Relaxed crystal structures

InGaO2 (R32), relaxed in r2SCAN+rVV10:
{"group": "R32", "cell": {"a": 5.297, "c": 14.387}, "sites": [["In", "6c", 0, 0, 0.3779], ["Ga", "6c", 0, 0, 0.1267], ["O", "3a", 0, 0, 0], ["O", "9e", 0.3302, 0, 0.5]]}

In2Ga3As3S3 (Pmm2), relaxed in r2SCAN+rVV10:
{"group": "Pmm2", "cell": {"a": 3.981, "b": 12.082, "c": 5.595}, "sites": [["In", "2g", 0, 0.3412, 0], ["Ga", "1a", 0, 0, 0.0314], ["Ga", "2h", 0.5, 0.1656, 0.5267], ["As", "1c", 0.5, 0, 0.7796], ["As", "2g", 0, 0.1656, 0.2763], ["S", "1b", 0, 0.5, 0.2558], ["S", "2h", 0.5, 0.3339, 0.7208]]}
